Relaxed structures from a DFT study of interstitial H near the interface of amorphous HfO2 on amorphous InGaZnO4

They can include metastable forms and reference structures, such as a clean host or a free molecule. Learned potentials proposed many of the starting structures, and made any amorphous part.

A periodic cell (Ga20HHf40In20O160Zn20, charge +1), relaxed in r2SCAN:
261
Lattice="11 0 0 0 11 0 0 0 26.3517" pbc="T T T"
O 7.931 1.082 0.058
O 6.066 8.423 0.121
In 1.721 9.314 0.292
O 4.406 5.748 0.449
O 5.185 0.137 0.524
Ga 0.817 4.351 0.736
O 3.455 8.283 0.698
O 10.323 5.592 0.865
In 9.589 2.123 0.971
Zn 5.23 2.087 1.054
O 0.188 7.962 1.142
O 7.632 9.813 1.522
Zn 6.964 7.496 1.607
O 7.171 5.432 1.668
In 4.852 9.593 1.859
In 9.686 9.563 1.895
O 0.735 10.304 1.881
In 1.877 1.055 1.953
O 0.708 2.842 1.995
O 1.819 5.385 1.987
Zn 7.263 0.626 2.066
O 3.639 2.181 2.23
Ga 8.976 5.52 2.242
In 3.637 6.615 2.241
O 8.768 7.472 2.31
O 6.626 2.44 2.397
Ga 0.652 6.794 2.506
O 9.259 0.835 2.676
O 9.207 3.673 2.672
O 5.363 7.767 2.8
Zn 2.938 3.802 2.921
Zn 6.2 4.241 2.935
O 3.199 10.462 2.858
O 1.99 7.852 3.137
O 5.846 10.881 3.412
O 4.497 4.908 3.469
O 10.444 5.949 3.642
Ga 1.609 9.636 3.607
Zn 4.232 0.958 3.74
In 0.085 3.866 3.815
Zn 8.129 2.471 3.898
O 10.33 9.299 3.95
O 1.213 0.648 4.112
O 7.646 6.011 4.529
In 9.11 7.62 4.534
In 10.179 0.394 4.618
O 1.976 4.045 4.596
In 5.781 7.23 4.782
Ga 6.828 10.415 4.868
O 6.739 3.316 5.041
O 3.666 6.854 4.956
O 7.29 8.688 5
O 8.15 0.724 5.241
O 10.177 2.658 5.212
O 3.719 1.773 5.4
O 2.057 9.463 5.455
In 3.638 4.841 5.568
Ga 7.247 4.847 5.904
In 2.01 0.661 6.107
Zn 5.398 2.207 6.089
Ga 2.993 8.04 6.144
O 5.951 0.126 6.343
O 5.625 5.643 6.333
O 9.911 7.543 6.479
O 10.953 10.764 6.5
O 4.75 8.508 6.724
Zn 0.382 8.821 6.783
Ga 10.611 3.088 6.959
Ga 7.703 1.019 7.103
O 0.057 4.801 7.436
O 8.321 4.928 7.401
O 1.814 7.459 7.411
Ga 4.859 10.179 7.495
O 0.981 1.958 7.612
O 3.265 4.52 7.585
Ga 9.746 6.132 7.598
O 6.433 2.295 7.715
Zn 5.543 7.002 7.74
O 3.124 10.762 7.72
O 9.163 2.202 7.768
Zn 1.724 5.638 8.099
O 8.425 10.618 8.058
In 10.372 0.414 8.422
O 7.186 7.304 8.689
O 0.577 9.568 8.836
In 7.78 3.502 8.931
O 5.722 10.457 9.073
Zn 1.991 2.311 9.181
Ga 4.179 4.564 9.267
O 4.49 6.473 9.262
O 10.237 6.715 9.333
In 7.533 9.228 9.274
Ga 2.352 10.036 9.266
Zn 5.463 1.441 9.469
O 3.899 2.719 9.585
O 6.074 4.504 10.026
O 3.621 8.943 10.005
O 2.383 5.433 10.108
Ga 10.872 8.376 10.076
O 2.134 0.508 10.296
O 7.16 1.986 10.271
O 10.093 0.953 10.373
In 6.304 6.622 10.548
Ga 3.131 7.18 10.538
O 9.015 4.004 10.584
O 9.243 9.066 10.604
Ga 9.604 5.732 10.777
O 1.297 2.811 10.95
O 1.373 7.936 11.064
O 6.441 8.782 11.097
Ga 4.895 9.893 11.104
O 5.017 0.724 11.333
In 8.332 0.692 11.343
Zn 0.628 0.605 11.549
In 3.339 1.881 11.616
Ga 1.67 4.464 11.624
O 8.152 6.467 11.62
Zn 6.741 3.348 11.7
O 10.982 5.284 11.907
O 4.524 6.782 11.886
O 3.422 3.959 12.201
In 9.878 3.26 12.432
O 0.231 9.945 12.541
In 8.543 8.466 12.55
O 4.207 9.47 12.793
O 7.917 2.195 12.875
Ga 4.426 5.269 12.892
O 7.949 10.504 12.949
Ga 1.04 8.351 12.953
O 10.702 1.511 13.104
O 6.159 4.542 13.149
O 2.536 1.049 13.341
O 2.01 6.728 13.416
O 10.36 7.521 13.377
Zn 5.502 8.28 13.438
O 1.034 3.913 13.614
Zn 7.712 5.806 13.674
O 9.289 4.647 13.949
O 7.186 7.623 13.868
Zn 10.215 10.708 13.929
Hf 0.205 5.774 14.111
Zn 3.259 10.39 14.16
Hf 7.291 0.944 14.526
Hf 1.276 2.103 14.495
O 4.256 5.527 14.728
O 1.844 8.893 14.738
O 5.505 2.162 14.827
Hf 3.003 7.198 15.238
Hf 5.611 4.134 15.32
O 4.72 8.273 15.302
O 8.833 10.801 15.306
O 0.541 0.3 15.506
O 10.644 2.668 15.66
O 6.032 10.806 15.741
O 8.127 2.283 15.775
O 1.653 5.773 15.763
O 2.62 2.581 15.923
O 7.241 5.119 15.871
O 10.173 5.956 15.905
Hf 9.238 4.123 16.065
O 3.265 10.821 16.075
Hf 9.79 1.06 16.532
Hf 4.522 1.334 16.51
Hf 5.883 9.033 16.73
Hf 1.332 9.802 16.707
O 7.599 8.079 16.924
O 4.892 3.573 17.039
O 10.858 8.246 17.107
O 2.493 7.926 17.165
Hf 0.599 6.359 17.392
O 0.144 4.214 17.477
O 5.282 6.984 17.599
Hf 2.042 3.411 17.681
O 10.52 10.61 17.809
O 8.666 4.576 17.908
Hf 7.226 6.027 17.897
O 5.843 1.267 18.057
Hf 9.137 8.819 18.121
H 4.777 6.467 18.248
O 9.414 1.967 18.3
O 3.464 2.047 18.356
O 2.234 10.306 18.408
O 2.248 5.263 18.522
O 5.152 9.609 18.542
O 8.002 10.454 18.528
O 1.066 2.212 18.943
Hf 3.38 8.546 19.046
Hf 5.32 3.072 19.104
O 6.138 4.919 19.063
O 8.356 7.158 19.143
Hf 10.147 3.72 19.245
O 10.731 6.019 19.292
Hf 9.722 0.429 19.674
O 1.503 7.925 19.716
Hf 6.363 0.169 19.782
Hf 2.581 0.827 19.785
O 9.967 9.126 19.979
O 6.917 2.36 20.172
O 3.883 6.921 20.192
O 4.617 1.204 20.448
O 8.779 4.657 20.445
Hf 1.581 5.931 20.365
O 3.155 9.857 20.648
O 0.592 0.187 20.661
O 9.799 2.212 20.766
O 4.336 3.827 20.757
O 0.589 4.142 20.798
O 8.144 0.132 20.949
Hf 9.344 6.535 20.893
Hf 0.683 9.169 21.152
O 2.362 2.005 21.486
O 6.007 9.831 21.455
Hf 7.634 3.509 21.666
Hf 4.553 5.665 21.738
O 0.163 7.045 21.761
O 8.027 7.769 21.83
Hf 0.463 2.344 21.894
O 6.522 5.223 22.084
O 2.477 5.856 22.156
Hf 4.21 2.334 22.347
Hf 4.189 9.347 22.396
Hf 7.948 9.708 22.384
O 2.112 8.703 22.628
O 10.117 9.528 22.61
O 8.929 5.527 22.805
O 4.093 0.272 22.925
O 6.234 2.461 22.892
O 5.014 7.413 22.922
O 8.808 2.835 23.21
O 4.152 4.263 23.248
O 0.617 0.839 23.478
Hf 7.254 6.687 23.482
Hf 1.508 6.991 23.514
O 0.459 3.43 23.577
O 8.524 0.077 24.011
O 7.197 8.733 24.073
Hf 9.69 4.407 24.342
O 3.287 2.137 24.363
Hf 10.422 10.435 24.418
Hf 7.402 1.972 24.539
O 6.139 0.34 24.617
O 0.069 6.031 24.611
O 3.999 9.311 24.569
O 2.95 6.383 24.75
O 5.861 5.885 24.814
O 0.616 8.643 24.925
Hf 4.147 0.304 24.987
Hf 1.206 2.063 25.032
Hf 3.956 4.364 25.232
O 8.477 6.381 25.176
Hf 4.587 7.445 25.36
O 8.16 3.663 25.493
O 5.513 3.139 25.808
Hf 7.288 10.023 25.784
O 10.692 3.314 25.944
Hf 10.121 7.273 25.88
O 9.287 9.247 25.895
O 10.819 0.779 25.955
O 2.219 3.716 26.044
O 2.387 0.39 26.169
Zn 6.781 4.832 26.225

A periodic cell (Ga20HHf40In20O160Zn20, charge -1), relaxed in r2SCAN:
261
Lattice="11 0 0 0 11 0 0 0 26.3517" pbc="T T T"
O 7.944 1.05 0.072
O 6.09 8.431 0.115
In 1.755 9.324 0.249
O 5.21 0.129 0.52
O 4.405 5.764 0.476
Ga 0.894 4.356 0.72
O 3.468 8.291 0.72
In 9.589 2.184 0.888
O 10.421 5.624 0.935
Zn 5.268 2.064 1.028
O 0.222 7.99 1.129
Zn 6.997 7.489 1.582
O 7.654 9.794 1.558
O 7.208 5.426 1.665
In 1.905 1.062 1.918
In 4.875 9.592 1.852
In 9.723 9.585 1.858
O 0.768 10.315 1.86
O 0.755 2.857 1.988
O 1.868 5.38 1.999
Zn 7.305 0.628 2.064
O 3.675 2.177 2.218
Ga 9.008 5.528 2.25
In 3.645 6.637 2.258
O 8.796 7.467 2.32
O 6.645 2.442 2.398
Ga 0.65 6.773 2.469
O 9.29 0.873 2.641
O 9.236 3.681 2.651
O 5.395 7.766 2.796
Zn 2.964 3.797 2.909
Zn 6.2 4.246 2.884
O 3.218 10.459 2.86
O 1.972 7.84 3.149
O 5.863 10.887 3.403
O 4.521 4.904 3.477
Ga 1.613 9.637 3.58
Zn 4.244 0.956 3.729
O 10.469 5.949 3.665
In 0.111 3.864 3.795
Zn 8.145 2.49 3.871
O 10.342 9.32 3.929
O 1.223 0.665 4.094
O 7.664 6.017 4.54
In 9.13 7.633 4.517
In 10.186 0.412 4.583
O 1.999 4.031 4.591
In 5.806 7.23 4.773
O 3.686 6.863 4.934
Ga 6.842 10.418 4.857
O 6.764 3.307 5.05
O 7.306 8.693 5.006
O 8.159 0.727 5.228
O 10.177 2.674 5.196
O 3.728 1.769 5.391
O 2.056 9.473 5.436
In 3.649 4.849 5.557
Ga 7.251 4.847 5.902
In 2.005 0.673 6.087
Zn 5.406 2.214 6.072
Ga 2.991 8.047 6.112
O 5.95 0.131 6.325
O 5.628 5.647 6.327
O 9.906 7.553 6.473
O 10.948 10.774 6.475
O 4.74 8.522 6.71
Zn 0.382 8.829 6.762
Ga 10.598 3.097 6.945
Ga 7.694 1.027 7.089
O 0.045 4.81 7.421
O 8.31 4.934 7.409
O 1.808 7.456 7.37
Ga 4.845 10.195 7.478
O 0.971 1.97 7.59
O 3.256 4.531 7.569
Ga 9.732 6.141 7.59
O 6.422 2.297 7.71
Zn 5.524 7.012 7.731
O 3.107 10.772 7.707
O 9.151 2.211 7.756
O 8.411 10.616 8.032
Zn 1.713 5.646 8.087
In 10.358 0.411 8.396
O 7.16 7.324 8.681
O 0.557 9.561 8.807
In 7.757 3.502 8.938
O 5.701 10.479 9.054
Zn 1.961 2.329 9.173
O 4.455 6.487 9.242
Ga 4.153 4.578 9.263
O 10.202 6.719 9.324
In 7.503 9.249 9.273
Ga 2.325 10.052 9.256
Zn 5.431 1.454 9.476
O 3.871 2.736 9.578
O 6.043 4.519 10.015
O 3.59 8.956 9.993
O 2.346 5.444 10.092
Ga 10.838 8.385 10.061
O 2.086 0.525 10.275
O 10.079 0.941 10.34
O 7.129 1.99 10.277
In 6.261 6.644 10.544
Ga 3.095 7.189 10.53
O 8.969 4.009 10.6
O 9.212 9.069 10.591
Ga 9.55 5.742 10.772
O 1.272 2.841 10.928
O 1.339 7.945 11.039
O 6.394 8.792 11.07
Ga 4.86 9.903 11.102
O 4.943 0.735 11.314
In 8.347 0.733 11.363
Zn 0.598 0.632 11.559
In 3.282 1.913 11.62
Ga 1.611 4.495 11.632
O 8.106 6.494 11.607
Zn 6.709 3.37 11.708
O 10.924 5.314 11.901
O 4.478 6.789 11.863
O 3.362 3.984 12.207
In 9.832 3.296 12.498
O 0.183 9.931 12.506
In 8.521 8.495 12.554
O 4.169 9.481 12.785
O 7.876 2.222 12.873
Ga 4.374 5.293 12.893
Ga 0.992 8.329 12.936
O 7.829 10.511 12.9
O 10.634 1.508 13.08
O 6.101 4.564 13.148
O 2.447 1.086 13.328
O 1.953 6.697 13.364
O 10.308 7.533 13.398
Zn 5.483 8.356 13.493
O 0.927 3.909 13.591
Zn 7.628 5.825 13.671
O 7.159 7.65 13.857
Zn 10.256 10.706 13.949
O 9.188 4.684 13.966
Hf 0.137 5.772 14.138
Zn 3.158 10.405 14.105
Hf 7.241 0.934 14.511
Hf 1.224 2.136 14.568
O 4.187 5.522 14.724
O 1.8 8.886 14.675
O 5.453 2.172 14.789
Hf 2.962 7.217 15.21
O 8.812 10.809 15.247
O 4.722 8.226 15.319
Hf 5.494 4.112 15.355
O 0.511 0.32 15.494
O 10.543 2.712 15.652
O 1.586 5.803 15.708
O 5.984 10.787 15.675
O 8.052 2.264 15.788
O 7.101 5.115 15.943
O 10.131 5.884 15.941
O 2.527 2.622 15.957
O 3.2 10.771 16.012
Hf 9.098 4.135 16.114
Hf 9.752 1.059 16.512
Hf 4.515 1.226 16.46
Hf 1.338 9.772 16.73
Hf 5.918 8.977 16.765
O 7.652 8.049 16.868
O 4.689 3.574 17.04
O 2.482 7.898 17.102
O 10.858 8.207 17.111
Hf 0.608 6.309 17.406
O 0.217 4.17 17.616
O 5.245 7.324 17.845
O 10.543 10.601 17.762
Hf 2.185 3.374 17.857
O 5.927 1.344 17.959
O 8.611 4.631 17.957
Hf 7.021 6.112 17.959
Hf 9.149 8.752 18.124
O 3.457 1.67 18.157
O 9.431 1.955 18.282
O 2.238 10.162 18.421
O 2.185 5.435 18.528
O 5.146 9.815 18.503
O 8.038 10.416 18.452
O 1.163 2.118 19.019
O 6.078 4.835 19.035
Hf 3.615 8.387 18.976
Hf 5.209 3.003 19.059
O 8.239 7.175 19.195
Hf 10.045 3.712 19.27
O 10.632 6.058 19.326
H 3.381 3.671 19.363
Hf 9.81 0.382 19.637
Hf 6.421 0.207 19.693
Hf 2.652 0.719 19.745
O 1.698 7.823 19.733
O 10.076 9.084 19.934
O 6.955 2.265 20.075
O 4.635 1.232 20.389
Hf 1.447 5.856 20.374
O 8.733 4.628 20.597
O 4.284 7.313 20.566
O 3.171 9.822 20.631
O 0.663 0.146 20.688
O 9.876 2.121 20.721
O 0.536 4.09 20.785
O 8.219 0.079 20.862
Hf 9.285 6.549 20.936
O 5.019 3.775 21.076
Hf 0.834 9.11 21.069
O 2.458 2.054 21.434
O 6.053 9.882 21.452
Hf 7.256 3.555 21.566
O 0.182 7.047 21.745
Hf 0.537 2.236 21.797
O 8.009 7.838 21.844
Hf 4.64 5.755 21.854
O 2.527 5.86 22.074
O 6.614 5.426 22.185
Hf 4.245 9.272 22.299
Hf 4.232 2.293 22.386
Hf 7.981 9.764 22.36
O 2.148 8.669 22.632
O 10.144 9.545 22.589
O 4.115 0.21 22.892
O 9.054 5.772 22.94
O 6.217 2.344 22.954
O 8.63 3.035 23.104
O 5.074 7.426 23.13
O 4.13 4.276 23.307
O 0.714 0.798 23.459
O 0.426 3.347 23.507
Hf 1.538 6.968 23.491
Hf 7.338 6.78 23.59
O 8.603 0.184 23.972
O 7.321 8.801 24.111
Hf 9.744 4.357 24.242
O 3.337 2.091 24.369
Hf 10.472 10.432 24.361
Hf 7.454 1.955 24.513
O 6.185 0.301 24.621
O 0.119 6.005 24.635
O 3.98 9.283 24.58
O 2.97 6.369 24.742
Hf 4.186 0.245 24.947
O 5.922 5.861 24.875
O 0.647 8.627 24.898
Hf 1.254 2.063 25.002
Hf 4.043 4.361 25.276
O 8.467 6.403 25.352
Hf 4.601 7.432 25.364
O 8.323 3.568 25.565
O 5.612 3.137 25.811
Hf 7.328 10.03 25.812
O 10.843 0.83 25.918
O 10.793 3.371 25.91
Hf 10.174 7.264 25.879
O 9.347 9.283 25.91
O 2.305 3.683 26.057
O 2.416 0.379 26.157
Zn 6.947 4.821 26.192

A periodic cell (Ga20HHf40In20O160Zn20, charge -1), relaxed in r2SCAN:
261
Lattice="11 0 0 0 11 0 0 0 26.3517" pbc="T T T"
O 7.868 1.078 0.06
O 6.042 8.438 0.107
In 1.719 9.351 0.225
O 5.176 0.133 0.49
O 4.38 5.742 0.462
Ga 0.86 4.381 0.712
O 3.419 8.301 0.708
In 9.522 2.198 0.875
O 10.375 5.647 0.913
Zn 5.221 2.074 0.992
O 0.189 8.007 1.121
O 7.618 9.807 1.545
Zn 6.964 7.527 1.584
O 7.177 5.457 1.671
In 4.832 9.597 1.824
In 1.873 1.077 1.904
In 9.688 9.598 1.855
O 0.736 10.329 1.856
Zn 7.25 0.634 2.047
O 0.744 2.879 1.985
O 1.829 5.397 1.997
O 3.649 2.188 2.205
Ga 8.98 5.546 2.244
In 3.62 6.637 2.216
O 8.767 7.486 2.316
O 6.607 2.46 2.359
Ga 0.626 6.801 2.464
O 9.212 3.7 2.642
O 9.239 0.909 2.653
Zn 6.163 4.253 2.849
O 5.353 7.777 2.794
O 3.194 10.476 2.846
Zn 2.929 3.813 2.885
O 1.956 7.85 3.148
O 5.838 10.895 3.396
O 4.499 4.901 3.47
Ga 1.604 9.646 3.572
Zn 4.222 0.973 3.714
O 10.446 5.965 3.656
Zn 8.125 2.478 3.828
In 0.087 3.876 3.788
O 10.307 9.329 3.928
O 1.213 0.65 4.101
O 7.654 6.004 4.529
In 9.109 7.633 4.518
In 10.179 0.412 4.591
O 1.979 4.016 4.585
In 5.777 7.197 4.756
Ga 6.827 10.398 4.833
O 3.658 6.826 4.947
O 6.776 3.267 5.05
O 7.275 8.67 4.998
O 8.159 0.686 5.234
O 10.181 2.665 5.194
O 3.727 1.76 5.4
O 2.048 9.454 5.438
In 3.64 4.807 5.55
Ga 7.256 4.819 5.882
In 2.01 0.644 6.091
Zn 5.424 2.173 6.065
Ga 2.978 8.021 6.115
O 5.952 0.1 6.317
O 5.628 5.607 6.315
O 9.901 7.541 6.475
O 10.948 10.766 6.496
O 4.739 8.474 6.706
Zn 0.374 8.822 6.766
Ga 10.614 3.076 6.94
Ga 7.723 0.982 7.082
O 0.061 4.788 7.421
O 8.33 4.899 7.385
O 1.807 7.446 7.396
Ga 4.862 10.147 7.461
O 0.984 1.947 7.601
O 3.265 4.494 7.572
Ga 9.743 6.116 7.581
O 6.449 2.245 7.709
Zn 5.54 6.968 7.722
O 3.126 10.73 7.705
O 9.178 2.177 7.762
Zn 1.732 5.622 8.087
O 8.445 10.599 8.065
In 10.385 0.407 8.441
O 7.187 7.263 8.672
O 0.575 9.545 8.829
In 7.779 3.468 8.921
O 5.738 10.406 9.028
Zn 2.006 2.287 9.159
O 4.491 6.439 9.242
In 7.543 9.186 9.247
Ga 2.361 9.993 9.25
Ga 4.187 4.527 9.253
O 10.236 6.685 9.321
Zn 5.487 1.38 9.436
O 3.919 2.666 9.541
O 6.079 4.47 9.989
O 3.625 8.902 10.002
O 2.387 5.384 10.095
Ga 10.875 8.342 10.066
O 2.124 0.467 10.271
O 7.16 1.95 10.278
O 10.075 0.93 10.411
In 6.312 6.584 10.547
Ga 3.137 7.13 10.529
O 9.02 3.958 10.563
O 9.25 9.041 10.596
Ga 9.615 5.685 10.765
O 1.317 2.758 10.933
O 1.378 7.894 11.045
O 6.47 8.753 11.07
Ga 4.907 9.819 11.114
O 5.034 0.649 11.293
In 8.295 0.624 11.361
Zn 0.633 0.579 11.557
In 3.368 1.825 11.56
Ga 1.69 4.408 11.633
O 8.166 6.425 11.599
Zn 6.747 3.307 11.706
O 10.987 5.214 11.883
O 4.524 6.727 11.855
O 3.476 3.899 12.134
In 9.873 3.194 12.416
In 8.561 8.428 12.547
O 0.257 9.909 12.536
O 4.239 9.392 12.798
O 7.93 2.14 12.876
Ga 4.445 5.216 12.872
Ga 1.047 8.29 12.943
O 7.989 10.466 13.007
O 6.167 4.509 13.115
O 10.769 1.511 13.178
O 2.618 0.962 13.291
O 10.368 7.468 13.344
O 1.995 6.662 13.399
Zn 5.518 8.245 13.533
O 1.137 3.876 13.556
Zn 7.746 5.746 13.703
O 7.208 7.579 13.833
O 9.365 4.556 13.95
Zn 10.328 10.67 13.98
Hf 0.187 5.696 14.101
Zn 3.268 10.295 14.159
Hf 1.428 2.087 14.441
Hf 7.415 0.92 14.61
O 4.235 5.494 14.696
O 1.847 8.83 14.711
O 5.651 2.221 15.038
Hf 2.96 7.11 15.253
O 4.701 8.173 15.349
Hf 5.633 4.2 15.387
O 8.979 10.84 15.359
O 0.682 0.266 15.504
O 8.423 2.307 15.707
O 7.314 5.156 15.659
O 1.588 5.641 15.742
O 6.098 10.793 15.721
O 2.886 2.59 15.797
O 0.094 2.734 15.899
O 10.134 5.979 15.871
O 3.36 10.705 16.055
Hf 9.151 4.216 16.187
Hf 4.526 1.242 16.516
Hf 10.002 1.116 16.564
Hf 1.32 9.684 16.735
Hf 5.832 9.015 16.802
O 7.52 8.044 16.923
O 2.379 7.798 17.117
O 10.795 8.227 17.113
O 5.334 4.224 17.304
Hf 1.734 3.29 17.44
Hf 0.543 6.336 17.396
O 10.816 4.285 17.588
O 10.505 10.573 17.814
O 5.105 7.379 17.949
O 5.864 1.448 18.019
O 8.291 4.587 17.961
Hf 6.775 6.075 18.146
Hf 9.053 8.739 18.138
O 3.46 2.231 18.229
O 9.341 1.97 18.278
O 2.016 5.064 18.387
O 2.281 10.216 18.355
O 5.119 9.898 18.547
O 7.979 10.393 18.546
O 1.012 1.937 18.652
Hf 5.216 3.179 19.136
Hf 3.59 8.444 19.078
O 8.145 7.158 19.185
Hf 9.867 3.784 19.318
O 10.636 6.106 19.301
Hf 9.704 0.426 19.626
Hf 2.571 0.809 19.678
O 5.914 5.207 19.669
O 1.708 7.793 19.731
Hf 6.334 0.253 19.753
H 3.427 5.894 19.912
O 9.999 8.901 19.977
O 6.854 2.485 20.154
Hf 1.524 5.778 20.325
O 4.566 1.247 20.35
O 0.53 0.159 20.611
O 8.692 4.782 20.568
O 2.983 9.944 20.65
O 9.752 2.196 20.73
O 0.502 4.033 20.692
O 4.24 3.767 20.817
O 4.411 7.78 20.778
O 8.152 0.17 20.9
Hf 9.301 6.72 20.91
Hf 0.819 9.128 21.059
O 2.292 1.984 21.372
Hf 4.547 5.746 21.523
O 6.01 10.005 21.493
Hf 7.436 3.635 21.698
Hf 0.41 2.267 21.848
O 0.184 7.045 21.751
O 7.911 7.861 21.837
O 2.515 5.936 22.081
O 6.452 5.294 22.241
Hf 4.121 2.339 22.335
Hf 4.191 9.27 22.299
Hf 7.912 9.803 22.382
O 2.089 8.71 22.64
O 10.087 9.576 22.58
O 4.035 0.266 22.874
O 6.142 2.443 22.881
O 8.932 5.713 22.876
O 8.655 2.978 23.193
O 4.119 4.306 23.214
O 5.072 7.473 23.187
O 0.618 0.843 23.459
O 0.374 3.42 23.51
Hf 7.201 6.77 23.541
Hf 1.5 6.989 23.473
O 8.521 0.18 23.997
O 7.288 8.803 24.118
O 3.236 2.153 24.316
Hf 9.666 4.445 24.307
Hf 10.397 10.456 24.366
Hf 7.313 2.008 24.54
O 6.115 0.326 24.58
O 0.057 6.049 24.616
O 3.909 9.322 24.586
O 2.918 6.371 24.749
Hf 4.114 0.289 24.901
O 5.861 5.845 24.881
O 0.585 8.664 24.898
Hf 1.185 2.107 25.002
Hf 3.997 4.378 25.172
O 8.44 6.383 25.287
Hf 4.552 7.443 25.329
O 8.235 3.61 25.591
O 5.556 3.085 25.723
Hf 7.263 10.05 25.79
O 10.779 0.853 25.925
O 10.727 3.397 25.921
Hf 10.116 7.302 25.872
O 9.289 9.299 25.917
O 2.249 3.725 26.019
O 2.362 0.429 26.14
Zn 6.874 4.868 26.21
